Relaxed structures from a DFT study of a free-standing (001) film of 6 cation layers cut from polar orthorhombic (Pca21) Hf0.5Zr0.5O2; polar axis c, Hf and Zr in alternate planes, with 4 H2O taken up on each face per 26 Å² cell, faces named by its polarization as cut

They can include metastable forms, forms that only their symmetry keeps from distorting, and reference structures, such as a clean host or a free molecule. Many lattices were held, and may come from another functional. Learned potentials proposed many of the starting structures, and made any amorphous part.

A film (16 H, 6 Hf, 32 O and 6 Zr atoms), relaxed in r2SCAN+rVV10:
60
Lattice="5.0381 0 0 -0.0016 5.2489 0 0 0 35.4" pbc="T T F"
H 2.351 3.567 6.986
O 3.197 3.7 7.424
H 3.97 0.319 7.517
H 3.598 2.801 7.487
O 4.214 1.205 7.826
H 4.567 1.069 8.743
H 2.444 1.368 9.197
H 2.896 4.054 9.188
O 2.169 1.545 10.105
H 1.003 2.703 10.188
O 2.889 4.195 10.153
H 4.04 0.044 10.338
O 4.723 0.762 10.433
O 0.339 3.389 10.437
Zr 3.686 2.505 11.394
Hf 1.365 5.096 11.353
O 2.614 0.964 12.515
O 2.392 3.606 12.519
O 0.091 4.633 12.909
O 4.894 2.002 12.965
Hf 3.847 0.465 14.069
Zr 1.172 3.097 14.071
O 2.779 2.142 15.029
O 2.264 4.777 15.069
O 4.85 4.112 15.439
O 0.169 1.467 15.452
Hf 1.11 0.069 16.644
Zr 3.876 2.699 16.627
O 2.466 1.307 17.636
O 2.517 3.95 17.651
O 4.977 1.487 18.029
O 0.003 4.13 18.031
Hf 3.586 0.1 19.009
Zr 1.408 2.72 19.016
O 2.783 1.707 20.124
O 2.243 4.335 20.149
O 4.769 0.221 20.686
O 0.25 2.85 20.704
Zr 3.938 1.821 21.824
Hf 1.059 4.445 21.822
O 2.471 0.458 22.742
O 2.51 3.106 22.765
O 0.011 0.576 23.224
O 4.986 3.219 23.213
Hf 3.593 4.507 24.126
Zr 1.409 1.884 24.172
O 3.023 1.075 25.119
O 2.003 3.704 25.125
H 3.815 1.399 25.64
O 0.283 1.784 25.898
O 4.506 4.27 25.946
H 1.986 3.82 26.122
H 0.058 2.719 26.154
H 5.033 4.995 26.304
H 3.302 4.065 27.383
H 1.189 1.455 27.471
O 2.378 4.015 27.695
H 2.269 3.12 28.101
O 1.689 1.507 28.304
H 2.057 0.618 28.414

A film (16 H, 6 Hf, 32 O and 6 Zr atoms), relaxed in r2SCAN+rVV10:
60
Lattice="5.0381 0 0 -0.0016 5.2489 0 0 0 35.9" pbc="T T F"
H 2.364 0.271 6.977
O 1.579 0.218 7.529
H 1.2 1.13 7.538
H 0.749 3.615 7.763
O 0.534 2.685 7.932
H 0.321 2.612 8.896
H 2.037 0.21 9.283
H 2.646 2.785 9.254
O 2.855 2.924 10.183
O 2.128 0.279 10.252
H 4.059 4.097 10.348
H 0.969 1.444 10.463
O 0.309 2.174 10.57
O 4.731 4.776 10.579
Zr 3.624 1.23 11.459
Hf 1.389 3.874 11.482
O 2.319 2.305 12.587
O 2.693 4.921 12.629
O 4.852 0.942 13.095
O 0.165 3.572 13.098
Zr 1.087 2.038 14.239
Hf 3.957 4.669 14.249
O 2.52 0.794 15.209
O 2.539 3.436 15.197
O 0.02 0.618 15.636
O 0.003 3.26 15.638
Zr 3.596 2.015 16.594
Hf 1.453 4.637 16.587
O 2.767 0.41 17.735
O 2.255 3.041 17.708
O 4.775 1.867 18.278
O 0.248 4.499 18.253
Hf 3.973 0.271 19.4
Zr 1.076 2.894 19.394
O 2.522 1.648 20.349
O 2.537 4.291 20.351
O 0.019 1.473 20.79
O -0.001 4.114 20.778
Hf 1.438 0.239 21.738
Zr 3.604 2.871 21.748
O 2.681 1.338 22.89
O 2.332 3.968 22.893
O 4.837 2.602 23.399
O 0.172 5.235 23.358
Hf 3.906 1.031 24.504
Zr 1.102 3.677 24.528
O 2.211 0.131 25.411
O 2.829 2.737 25.414
H 3.49 3.469 25.511
H 1.543 0.811 25.65
O 4.639 4.618 25.736
O 0.335 1.976 25.804
H 0.084 2.124 26.722
H 4.563 4.73 26.702
H 2.883 2.415 27.095
O 3.143 2.276 28.043
H 3.767 0.689 28.371
H 3.403 3.156 28.356
O 4.177 5.042 28.441
H 4.997 5.18 28.923

A film (16 H, 6 Hf, 32 O and 6 Zr atoms), relaxed in r2SCAN+rVV10:
60
Lattice="5.0381 0 0 -0.0016 5.2489 0 0 0 34.6" pbc="T T F"
H 1.769 0.677 6.991
H 3.351 0.723 6.982
O 2.576 0.235 7.315
O 0.061 1.44 7.311
H 0.125 2.395 7.43
H 5.035 1.102 8.249
H 2.789 4.085 8.829
H 2.426 1.084 8.898
H 1.13 2.527 9.709
H 4.09 5.116 9.728
O 4.799 0.56 9.814
O 2.253 1.39 9.814
O 0.412 3.202 9.841
O 2.911 4.048 9.789
Zr 3.871 2.313 10.947
Hf 1.326 4.923 10.97
O 2.51 3.376 12.149
O 2.65 0.737 12.21
O 0.136 1.278 12.222
O 5.032 3.92 12.232
Zr 1.344 2.345 13.485
Hf 3.867 4.991 13.503
O 2.613 3.942 14.737
O 0.084 0.756 14.766
O 2.604 1.305 14.754
O 0.107 3.395 14.773
Zr 3.871 2.348 16.02
Hf 1.35 4.962 16.016
O 2.607 0.744 17.281
O 0.086 1.307 17.292
O 2.604 3.392 17.277
O 0.088 3.952 17.29
Zr 1.351 2.347 18.55
Hf 3.867 4.979 18.553
O 0.105 0.753 19.814
O 2.63 1.306 19.803
O 0.086 3.394 19.812
O 2.608 3.941 19.819
Zr 3.878 2.348 21.084
Hf 1.346 4.965 21.068
O 2.553 0.742 22.347
O 0.033 1.286 22.369
O 2.705 3.398 22.395
O 0.176 3.923 22.361
Zr 1.399 2.306 23.613
Hf 3.901 4.98 23.609
O 3.003 1.421 24.73
O 0.461 0.59 24.763
O 4.834 3.237 24.754
O 2.327 4.063 24.771
H 1.188 5.168 24.846
H 3.695 2.122 24.868
H 0.092 3.439 25.667
H 2.354 3.947 25.731
H 0.037 0.913 26.355
O 4.812 1.029 27.311
H 3.853 1.109 27.26
O 0.894 3.642 27.253
H 0.487 2.825 27.595
H 0.424 4.411 27.618

A film (16 H, 6 Hf, 32 O and 6 Zr atoms), relaxed in r2SCAN+rVV10:
60
Lattice="5.0381 0 0 -0.0016 5.2489 0 0 0 34.8" pbc="T T F"
H 1.991 3.627 6.989
H 3.683 0.355 7.214
H 3.304 2.851 7.248
O 2.903 3.75 7.272
O 3.957 1.239 7.504
H 4.466 1.091 8.34
H 2.529 1.417 9.057
H 2.856 4.085 9.052
H 1.132 2.728 9.862
H 4.103 0.067 9.968
O 4.817 0.769 10.008
O 2.282 1.616 9.971
O 0.436 3.414 10.032
O 2.95 4.264 10.009
Hf 1.342 5.129 11.14
Zr 3.905 2.527 11.16
O 2.685 0.94 12.366
O 0.169 1.475 12.413
O 2.55 3.584 12.378
O 0.026 4.122 12.418
Zr 1.362 2.54 13.681
Hf 3.864 5.173 13.685
O 2.617 1.483 14.929
O 2.626 4.126 14.943
O 0.09 0.932 14.955
O 0.115 3.573 14.963
Zr 3.876 2.523 16.209
Hf 1.345 5.137 16.209
O 2.612 0.916 17.466
O 0.088 1.476 17.48
O 2.607 3.558 17.471
O 0.091 4.118 17.483
Zr 1.35 2.517 18.742
Hf 3.867 5.149 18.741
O 0.106 0.915 20.003
O 2.626 1.468 19.993
O 0.089 3.56 20.013
O 2.606 4.111 20.002
Zr 3.864 2.519 21.267
Hf 1.351 5.129 21.267
O 2.542 0.925 22.55
O 0.021 1.469 22.549
O 2.681 3.571 22.557
O 0.169 4.097 22.573
Zr 1.369 2.499 23.801
Hf 3.906 5.174 23.801
O 0.453 0.796 24.935
O 2.992 1.625 24.939
H 3.708 2.31 25.026
O 4.816 3.444 24.955
O 2.323 4.266 24.951
H 1.157 0.106 25.068
H 4.825 3.57 25.914
H 2.619 4.07 25.864
H 2.57 1.318 26.543
H 1.344 1.137 27.445
O 2.304 1.218 27.499
O 3.438 3.853 27.456
H 2.963 3.082 27.811
H 3.026 4.668 27.797

A film (16 H, 6 Hf, 32 O and 6 Zr atoms), relaxed in r2SCAN+rVV10:
60
Lattice="5.0381 0 0 -0.0016 5.2489 0 0 0 35.3" pbc="T T F"
H 1.993 3.592 7.014
H 3.689 0.325 7.24
H 3.307 2.817 7.273
O 2.904 3.716 7.296
O 3.962 1.209 7.532
H 4.471 1.06 8.368
H 2.534 1.387 9.081
H 2.859 4.055 9.076
H 1.137 2.699 9.888
H 4.108 0.037 9.994
O 4.821 0.739 10.035
O 2.287 1.586 9.995
O 2.955 4.234 10.032
O 0.441 3.384 10.059
Zr 3.908 2.497 11.184
Hf 1.348 5.1 11.165
O 2.689 0.913 12.391
O 0.172 1.451 12.441
O 2.554 3.556 12.403
O 0.03 4.098 12.445
Zr 1.363 2.52 13.709
Hf 3.869 5.151 13.711
O 0.093 0.912 14.982
O 2.62 1.465 14.955
O 0.116 3.552 14.99
O 2.627 4.107 14.968
Zr 3.879 2.501 16.238
Hf 1.348 5.118 16.234
O 2.617 0.897 17.49
O 0.094 1.458 17.509
O 2.613 3.541 17.499
O 0.096 4.101 17.511
Zr 1.359 2.496 18.769
Hf 3.869 5.129 18.769
O 0.112 0.896 20.033
O 2.638 1.45 20.014
O 0.096 3.538 20.038
O 2.614 4.088 20.033
Zr 3.883 2.487 21.299
Hf 1.349 5.101 21.29
O 2.557 0.889 22.559
O 0.036 1.429 22.588
O 2.704 3.545 22.595
O 0.18 4.067 22.593
Zr 1.408 2.455 23.814
Hf 3.903 5.135 23.841
O 3 1.572 24.93
O 0.461 0.746 25.001
H 3.698 2.264 25.048
O 4.833 3.397 24.956
O 2.331 4.213 25.002
H 1.182 0.068 25.119
H 4.989 3.431 25.91
H 2.556 3.979 25.921
H 0.341 1.449 26.586
O 0.277 1.992 27.413
H 1.178 2.318 27.584
H 3.75 2.755 27.617
O 2.898 3.253 27.635
H 3.027 3.949 28.286
